Relaxed structures: amorphous Ge21Se43Te36

A learned potential made each cell by melting and quenching, and DFT then relaxed it at 0 K.

A cell of the glass, with its volume free (Ge21Se43Te36), relaxed in r2SCAN+rVV10:
100
Lattice="14.8384 0 0 0 14.8384 0 0 0 14.8384" pbc="T T T"
Ge 5.568 2.345 0.11
Te 3.79 10.987 0.245
Te 3.383 8.235 0.454
Se 3.782 3.717 0.837
Se 6.867 8.898 0.79
Se 9.981 3.851 1.008
Te 8.515 6.919 0.962
Se 12.954 10.609 1.022
Se 1.458 11.814 1.004
Ge 0.322 9.783 1.253
Te 3.963 14.222 1.298
Se 12.671 6.839 1.615
Se 6.757 1.607 2.032
Se 8.454 11.903 2.04
Se 6.709 5.519 2.229
Se 10.197 0.382 2.302
Se 1.351 5.226 2.338
Ge 8.062 3.559 2.394
Te 1.92 0.901 2.601
Te 11.732 8.971 2.559
Te 14.461 14.302 2.961
Se 12.601 3.071 3.161
Ge 14.475 6.649 3.211
Se 6.475 11.762 3.395
Te 10.251 12.952 3.516
Te 0.854 8.942 3.66
Ge 10.838 1.766 4.115
Te 6.953 9.336 4.255
Se 2.671 12.142 4.286
Se 4.439 3.49 4.403
Ge 2.287 4.641 4.463
Se 8.988 3.338 4.573
Ge 0.496 12.888 5.02
Te 3.755 14.32 5.067
Se 1.082 2.763 5.239
Ge 13.695 3.637 5.17
Te 4.4 7.848 5.231
Se 13.629 6.018 5.329
Te 13.654 10.86 5.365
Te 6.722 6.329 5.572
Te 7.693 13.238 5.633
Se 10.413 8.035 5.72
Se 11.567 0.594 5.929
Te 9.227 10.357 5.877
Se 2.432 6.322 6.112
Te 4.919 3.973 6.904
Te 5.271 12.885 6.969
Te 1.188 14.328 7.113
Te 7.265 2.007 7.19
Te 11.654 11.788 7.199
Se 13.042 2.765 7.274
Se 8.814 14.551 7.714
Ge 9.839 7.362 7.901
Se 13.71 8.33 7.924
Te 3.181 2.043 8.187
Se 11.036 5.366 8.319
Te 7.381 6.579 8.268
Te 14.835 4.421 8.432
Se 1.734 10.718 8.543
Se 5.615 9.929 8.811
Se 14.138 13.795 8.765
Ge 13.129 6.29 8.993
Ge 12.207 9.882 8.954
Se 4.101 6.427 9.481
Ge 7.148 13.815 9.452
Se 10.103 8.993 9.6
Ge 3.731 10.985 9.844
Te 7.056 1.796 9.966
Ge 0.343 12.02 9.983
Ge 5.07 8.343 10.522
Se 9.35 12.886 10.518
Te 4.327 2.597 10.593
Te 3.9 13.468 10.586
Te 10.918 0.502 10.668
Te 1.917 6.403 10.797
Te 13.055 2.397 10.87
Te 13.22 10.778 11.165
Se 13.25 6.729 11.359
Se 3.525 9.604 11.784
Te 1.529 3.661 11.89
Te 9.722 5.045 11.878
Se 6.762 7.374 11.901
Ge 12.265 4.688 12.033
Te 1.665 12.856 12.06
Se 6.602 11.318 12.692
Ge 8.68 12.483 12.748
Ge 10.22 0.975 13.151
Se 6.844 3.535 13.312
Te 10.067 9.048 13.27
Ge 7.44 9.165 13.313
Ge 13.636 1.998 13.473
Te 3.224 5.129 13.56
Ge 9.196 3.238 13.658
Se 1.034 1.581 13.759
Se 8.332 14.553 13.844
Se 4.576 0.432 13.903
Se 10.318 11.435 14.115
Se 13.027 4.214 14.217
Se 12.184 0.405 14.426
Se 0.963 8.197 14.449

A cell of the glass, with its volume free (Ge21Se43Te36), relaxed in r2SCAN+rVV10:
100
Lattice="15.0498 0 0 0 15.0498 0 0 0 15.0498" pbc="T T T"
Se 11.886 6.121 0.035
Te 11.648 8.623 0.303
Te 0.038 9.854 0.264
Te 2.991 1.838 0.533
Ge 6.446 7.74 0.568
Te 3.973 10.865 0.654
Te 2.369 6.016 0.833
Se 8.46 12.601 0.975
Ge 8.698 14.97 1.067
Se 8.986 3.855 1.391
Se 7.67 9.539 1.5
Ge 12.201 14.079 1.496
Se 0.826 4.195 1.99
Ge 10.879 5.192 2.032
Se 5.822 6.148 2.197
Se 10.597 0.579 2.336
Se 11.97 11.856 2.332
Te 14.354 0.114 2.49
Se 6.888 0.313 2.564
Te 4.431 2.596 2.809
Ge 7.934 5.33 2.902
Se 14.895 7.618 3.141
Ge 7.584 13.13 3.145
Se 9.71 6.897 3.207
Ge 2.179 7.224 3.154
Se 0.389 11.375 3.321
Te 12.384 3.695 3.586
Se 3.443 9.195 3.636
Ge 2.332 3.772 3.768
Se 5.797 11.908 4.078
Ge 13.369 12.141 4.264
Se 2.236 13.99 4.716
Se 13.432 14.47 4.788
Se 2.964 5.781 4.875
Te 6.961 4.128 5.008
Ge 1.829 10.428 4.954
Se 9.103 12.991 4.998
Te 8.456 1.846 5.093
Se 1.155 2.428 5.348
Te 12.029 8.594 5.434
Ge 14.507 7.767 5.461
Se 8.234 9.176 5.698
Ge 7.454 11.436 5.743
Se 5.141 1.217 5.861
Te 12.226 5.2 5.877
Ge 2.774 0.821 6.061
Se 12.553 11.04 6.189
Se 14.677 5.62 6.419
Te 3.071 12.214 6.359
Se 0.965 9.1 6.699
Se 9.113 6.107 6.861
Te 10.109 2.134 7.354
Se 5.118 7.928 7.355
Se 13.616 1.599 7.731
Ge 7.151 9.087 7.823
Te 6.029 14.895 7.789
Se 6.738 11.457 8.02
Te 12.392 14.357 8.128
Ge 8.917 4.191 8.319
Se 2.551 0.426 8.378
Te 6.365 4.034 8.744
Te 14.678 12.998 8.788
Ge 9.965 7.036 8.888
Se 12.074 8.121 8.851
Ge 0.479 1.354 9.11
Se 1.028 3.705 9.32
Te 10.148 11.811 9.528
Te 4.188 7.632 9.685
Se 8.244 8.398 9.816
Te 6.351 1.623 10.002
Se 10.128 5.035 10.187
Te 3.13 10.116 10.269
Te 9.053 14.149 10.367
Te 0.503 9.412 10.807
Te 0.127 14.606 10.991
Te 12.338 11.2 11.119
Te 3.835 3.503 11.165
Te 12.007 8.492 11.441
Se 11.698 1.691 11.558
Ge 0.6 4.225 11.594
Se 13.54 5.208 12.077
Te 6.786 10.831 12.065
Se 2.465 5.494 12.236
Te 7.003 13.523 12.3
Se 0.412 2.233 12.892
Ge 13.188 3.004 12.858
Se 9.174 10.564 12.99
Te 5.713 3.526 13.17
Te 0.857 8.154 13.215
Te 3.855 12.73 13.644
Ge 11.078 0.993 13.743
Te 8.519 1.26 13.912
Se 8.044 6.929 14.037
Se 14.879 12.066 14.136
Se 5.022 1.251 14.163
Se 11.987 13.887 14.176
Te 4.164 8.423 14.469
Ge 9.099 8.939 14.724
Se 12.284 2.638 15.02
Te 1.629 13.743 14.993

A cell of the glass, with its volume free (Ge21Se43Te36), relaxed in r2SCAN+rVV10:
100
Lattice="14.8804 0 0 0 14.8804 0 0 0 14.8804" pbc="T T T"
Ge 7.259 4.249 0.032
Ge 6.752 10.115 0.048
Ge 5.158 6.982 0.626
Se 2.98 6.085 0.986
Te 12.115 13.139 0.958
Te 8.369 2.183 1.076
Se 4.936 14.62 1.065
Te 1.659 8.29 1.214
Ge 5.765 1.927 1.325
Te 7.937 12.035 1.303
Se 5.178 9.173 1.543
Se 6.929 5.882 1.737
Te 0.864 11.455 1.686
Te 1.927 2.302 1.827
Te 13.06 5.932 1.832
Se 10.211 14.407 2.131
Te 12.772 8.577 2.4
Se 12.859 2.112 2.762
Te 13.462 12.037 3.215
Te 5.644 13.857 3.443
Se 5.386 2.88 3.523
Te 11.105 4.773 3.545
Se 2.698 11.675 3.49
Te 9.935 10.695 3.652
Se 1.34 3.824 3.774
Ge 11.176 0.817 3.905
Se 9.766 6.83 4.127
Te 7.37 9.873 4.349
Se 1.628 7.75 4.413
Te 4.027 0.974 4.521
Ge 14.44 2.445 4.536
Ge 14.187 8.394 4.601
Se 9.436 2.117 4.91
Se 0.437 0.334 5.131
Ge 1.984 10.03 5.059
Se 12.04 14.237 5.574
Se 14.616 10.53 5.705
Te 4.822 6.073 5.755
Se 11.125 10.041 5.856
Se 13.297 6.784 6.049
Ge 11.07 7.632 5.982
Te 9.792 13.402 6.5
Se 13.533 3.085 6.629
Se 3.579 9.615 6.74
Te 7.414 6.114 6.85
Te 6.099 12.949 6.881
Te 7.43 10.545 7.035
Se 2.195 13.287 6.976
Ge 9.336 1.033 7.078
Te 3.395 4.189 7.152
Ge 14.852 1.209 7.355
Ge 3.898 11.782 7.639
Se 7.132 1.616 7.794
Se 10.267 7.016 8.094
Se 13.654 14.272 8.409
Se 1.645 1.931 8.806
Ge 0.829 13.228 8.945
Te 11.003 1.736 9.003
Se 0.751 6.917 9.057
Ge 2.892 5.807 9.152
Te 11.279 9.57 9.243
Ge 6.496 6.217 9.275
Se 4.527 7.522 9.404
Se 0.525 10.956 9.513
Se 9.714 3.833 9.603
Ge 7.667 2.669 9.873
Se 4.418 11.439 9.922
Se 5.932 4.195 10.419
Te 12.122 12.011 10.435
Se 8.078 7.537 10.503
Te 8.122 11.08 10.507
Te 9.689 13.342 10.582
Te 13.283 4.211 10.674
Te 2.109 14.689 10.706
Ge 2.363 11.005 11.033
Ge 0.459 5.769 11.1
Se 2.586 4.756 11.303
Te 11.712 7.881 11.47
Te 5.728 14.737 11.624
Se 7.794 1.34 11.861
Se 2.655 8.865 11.963
Te 12.406 0.243 12.419
Ge 6.979 12.535 12.377
Se 2.152 12.704 12.625
Ge 7.537 7.081 12.771
Te 1.247 1.873 12.927
Se 12.555 4.296 13.137
Se 14.595 6.783 13.143
Se 5.231 6.877 13.132
Se 8.653 5.022 13.177
Te 10.928 2.337 13.411
Te 14.191 10.87 13.387
Se 5.31 11.175 13.385
Ge 0.953 8.79 13.607
Te 11.73 9.579 13.587
Se 8.834 12.952 13.84
Se 8.531 8.714 14.182
Te 14.369 0.162 14.319
Se 5.101 3.347 14.383
Te 0.585 3.845 14.845

A cell of the glass, with its volume free (Ge21Se43Te36), relaxed in r2SCAN+rVV10:
100
Lattice="14.8603 0 0 0 14.8603 0 0 0 14.8603" pbc="T T T"
Te 0.131 14.427 0.319
Te 13.445 11.592 0.492
Se 12.151 9.238 0.651
Te 9.716 6.592 0.884
Te 1.148 8.385 0.852
Te 9.068 4.029 1.323
Se 3.466 2.805 1.643
Te 8.238 0.203 1.741
Se 11.428 2.855 1.658
Te 4.914 10.417 1.743
Se 9.27 11.225 1.657
Ge 3.941 5.114 1.844
Te 2.356 13.909 1.92
Ge 0.341 4.688 2.179
Ge 10.832 9.679 2.541
Se 6.052 5.731 2.621
Te 13.248 6.331 2.619
Se 5.887 12.618 2.575
Se 14.74 2.443 2.812
Ge 10.393 1.096 2.894
Se 11.957 14.165 2.863
Se 2.138 6.036 3.081
Te 0.904 9.867 3.135
Te 6.291 1.528 3.236
Se 10.042 7.618 3.352
Ge 7.798 11.484 3.491
Te 3.51 9.627 3.958
Te 0.815 13.213 4.086
Te 11.873 4.662 4.336
Se 7.031 9.435 4.419
Se 12.072 10.641 4.384
Ge 11.113 12.786 4.645
Ge 5.736 5.047 4.875
Se 10.071 1.571 5.216
Se 4.208 3.199 5.177
Se 8.786 12.828 5.192
Ge 7.771 2.152 5.274
Te 14.206 2.379 5.292
Se 7.904 4.503 5.622
Te 1.363 0.475 5.759
Se 4.945 7.014 5.872
Te 12.309 6.48 6.43
Se 3.926 13.087 6.531
Te 8.686 9.582 6.55
Se 14.732 11.058 6.702
Se 11.893 13.716 6.707
Se 6.885 1.066 7.23
Te 5.697 11.27 7.174
Te 1.568 5.265 7.326
Ge 5.031 2.522 7.356
Ge 4.034 5.979 7.816
Ge 12.81 11.83 7.82
Te 10.283 5.499 7.941
Te 8.202 7.466 8.143
Te 0.553 7.599 8.306
Se 3.18 1.641 8.543
Se 11.187 10.143 8.487
Ge 3.613 14.157 8.613
Se 5.577 4.401 8.677
Te 1.464 10.879 8.735
Se 12.614 3.349 8.791
Se 4.27 7.823 9.265
Se 1.484 13.376 9.421
Te 12.829 0.931 9.659
Ge 5.497 11.615 9.735
Se 13.216 12.573 10.074
Se 9.369 13.405 10.205
Se 5.38 13.944 10.192
Te 8.841 2.005 10.288
Ge 11.021 11.673 10.298
Se 12.145 6.793 10.486
Se 8.734 4.505 10.591
Se 7.249 10.274 10.614
Ge 12.954 4.567 10.829
Ge 0.82 6.974 10.83
Se 3.629 10.51 10.785
Se 0.444 4.635 11.182
Te 3.385 6.879 11.443
Te 1.085 1.35 11.506
Ge 11.091 1.534 11.565
Se 5.366 2.662 11.675
Te 13.706 8.105 12.123
Te 6.932 5.299 12.328
Te 8.86 7.398 12.509
Se 10.648 10.839 12.46
Ge 9.505 12.961 12.563
Ge 3.297 1.985 12.739
Se 11.93 3.461 12.679
Te 1.111 13.713 12.673
Ge 6.668 10.604 12.884
Te 4.069 10.915 13.297
Se 7.404 12.787 13.619
Te 11.002 14.79 13.643
Te 6.528 1.699 13.806
Te 4.327 14.753 13.873
Se 0.485 10.413 14.13
Se 7.52 8.775 14.176
Ge 2.68 3.698 14.422
Se 4.003 5.734 14.406
Se 0.396 4.375 14.671

A cell of the glass, with its volume free (Ge21Se43Te36), relaxed in r2SCAN+rVV10:
100
Lattice="14.8755 0 0 0 14.8755 0 0 0 14.8755" pbc="T T T"
Se 5.994 12.738 0.011
Te 12.209 4.291 0.069
Ge 6.992 4.339 0.319
Se 9.037 10.142 0.354
Se 2.678 0.177 0.469
Se 9.207 14.141 0.562
Se 0.877 7.858 0.743
Se 5.331 6.037 0.792
Se 13.507 0.637 0.915
Se 2.474 11.255 1.166
Te 10.369 2.754 1.37
Te 3.345 4.634 1.438
Se 12.264 11.696 1.505
Ge 9.904 12.07 1.45
Se 14.142 4.29 1.762
Te 11.711 7.554 1.752
Ge 0.782 0.385 1.912
Ge 14.148 6.644 2.074
Te 8.495 4.467 2.446
Ge 12.952 13.774 2.47
Se 3.805 12.171 2.867
Se 0.296 13.316 3.232
Te 7.652 1.127 3.343
Se 1.523 2.075 3.42
Te 3.842 8.2 3.373
Te 5.547 10.322 3.41
Te 0.465 9.587 3.937
Te 9.352 11.963 4.014
Se 0.305 7.025 4.191
Te 11.529 8.668 4.227
Se 12.433 2.064 4.349
Te 7.045 13.469 4.275
Te 11.398 14.569 4.462
Te 6.625 7.123 4.704
Ge 14.671 2.077 5.087
Se 10.796 6.428 5.312
Te 8.866 1.905 5.697
Se 14.714 4.313 5.91
Se 3.794 14.211 5.921
Te 4.227 6.667 6.001
Te 12.995 11.893 6.014
Te 2.377 11.996 6.191
Te 14.857 9.872 6.648
Se 0.016 0.458 6.767
Te 5.77 10.985 6.976
Te 8.032 6.39 7.103
Te 6.61 2.324 7.163
Se 3.223 2.763 7.192
Ge 2.319 0.564 7.298
Te 12.302 6.54 7.417
Se 8.182 10.596 7.611
Ge 1.319 4.083 7.771
Te 9.364 12.955 8.001
Se 2.049 6.26 8.201
Te 5.676 5.818 8.339
Ge 11.827 12.114 8.365
Te 6.21 14.807 8.458
Te 10.663 8.437 8.679
Ge 2.668 12.164 8.763
Te 10.822 3.43 8.9
Se 10.142 0.951 9.279
Se 4.873 11.508 9.41
Se 2.164 14.388 9.448
Se 13.15 13.755 9.491
Se 12.311 10.141 9.626
Se 0.495 2.918 9.708
Se 1.007 10.71 9.699
Te 14.688 7.11 9.843
Ge 7.931 0.838 10.211
Ge 14.364 4.711 10.833
Se 7.3 3.05 10.859
Te 7.372 8.656 10.947
Te 11.749 4.494 11.235
Se 7.627 11.085 11.622
Se 9.585 7.77 11.813
Ge 12.642 13.676 11.833
Se 4.028 0.924 11.897
Ge 1.578 10.456 12.022
Te 4.318 4.965 12.101
Te 13.138 7.758 12.235
Se 7.683 14.363 12.168
Se 3.303 12.058 12.311
Ge 5.526 2.685 12.415
Se 2.486 8.249 12.387
Se 10.98 12.053 12.378
Se 11.48 0.751 12.669
Te 14.763 1.592 12.672
Se 14.72 13.448 12.991
Ge 9.837 14.005 13.109
Se 0.438 4.89 13.228
Se 8.337 4.821 13.313
Ge 2.293 1.594 13.441
Ge 0.54 7.312 13.362
Te 14.501 10.953 13.65
Ge 2.691 4.02 13.834
Ge 7.125 10.849 13.962
Te 9.078 7.087 14.236
Se 5.402 9.238 14.181
Ge 4.18 11.282 14.379
Se 6.094 2.212 14.702

A cell of the glass, with its volume free (Ge21Se43Te36), relaxed in r2SCAN+rVV10:
100
Lattice="14.9085 0 0 0 14.9085 0 0 0 14.9085" pbc="T T T"
Se 8.618 12.429 0.073
Ge 3.025 2.232 0.21
Te 4.485 10.929 0.279
Se 14.149 7.911 0.462
Se 3.865 0.011 0.63
Ge 6.456 5.072 0.638
Se 11.835 4.72 0.657
Te 9.117 0.006 0.947
Ge 10.576 11.528 1.09
Te 3.089 8.805 1.355
Se 0.915 12.627 1.506
Se 0.531 6.303 1.579
Te 7.075 7.31 1.883
Se 3.168 3.649 2.041
Te 5.909 3.144 2.275
Ge 13.554 5.037 2.286
Te 8.96 2.958 2.353
Ge 2.664 13.959 2.447
Te 9.669 9.478 2.479
Te 11.777 13.324 2.648
Te 7.327 10.961 2.705
Se 13.435 9.741 2.936
Se 14.62 3.096 3.148
Ge 0.516 11.055 3.262
Se 4.418 12.627 3.371
Se 2.384 9.599 3.638
Te 11.724 6.36 3.686
Te 12.474 1.883 3.837
Te 7.888 14.209 3.918
Se 1.606 0.299 4.16
Se 7.642 6.255 4.443
Te 9.147 1.663 4.777
Se 10.91 12.306 4.793
Ge 12.787 10.817 4.956
Te 5.552 7.523 5.091
Te 6.496 10.127 5.229
Se 14.759 12.084 5.305
Te 3.675 1.086 5.409
Se 0.476 6.705 5.539
Ge 4.52 13.561 5.593
Ge 13.036 7.087 5.78
Te 3.743 4.661 5.896
Te 6.345 3.858 6.209
Se 3.088 11.898 6.511
Te 6.958 13.417 6.461
Te 12.811 1.994 6.651
Se 12.302 9.191 6.655
Se 0.251 2.804 6.901
Ge 0.001 5.166 7.345
Se 3.391 8.441 7.358
Se 12.642 5.751 7.717
Te 1.028 9.224 7.901
Se 6.122 2.097 8.132
Ge 3.424 6.139 8.054
Te 8.749 9.077 8.076
Se 0.234 14.072 8.154
Se 9.909 1.07 8.336
Se 9.195 4.697 8.346
Ge 2.206 12.777 8.514
Se 10.51 12.518 8.565
Te 6.569 10.547 8.832
Ge 8.245 2.633 9.067
Se 1.443 5.463 9.201
Se 3.802 14.158 9.517
Ge 10.215 10.45 9.742
Te 5.264 5.778 9.799
Se 1.558 10.846 9.793
Ge 9.459 14.205 9.846
Se 7.08 14.353 10.131
Se 13.442 1.737 10.309
Ge 0.09 14.819 10.39
Te 12.403 9.316 10.625
Ge 9.541 4.891 10.723
Se 8.489 6.975 11.128
Te 3.98 7.807 11.218
Te 12.112 4.866 11.335
Se 8.254 3.023 11.416
Te 6.142 9.53 11.368
Te 2.425 0.173 11.559
Se 9.161 10.874 11.856
Se 13.76 13.434 11.913
Ge 12.358 0.427 11.978
Se 10.111 14.666 12.04
Te 6.38 13.87 12.552
Te 3.225 10.823 12.676
Ge 11.029 9.69 12.784
Te 14.902 8.016 12.927
Te 4.334 3.201 13.034
Se 0.216 3.891 13.334
Te 0.567 10.676 13.316
Ge 8.664 6.944 13.49
Ge 12.761 3.749 13.599
Se 4.749 5.529 13.958
Se 12.093 1.54 14.09
Se 10.821 7.722 14.126
Te 6.992 1.029 14.234
Te 0.717 1.517 14.167
Se 8.504 4.674 14.313
Se 7 8.398 14.321
Se 12.203 11.127 14.304
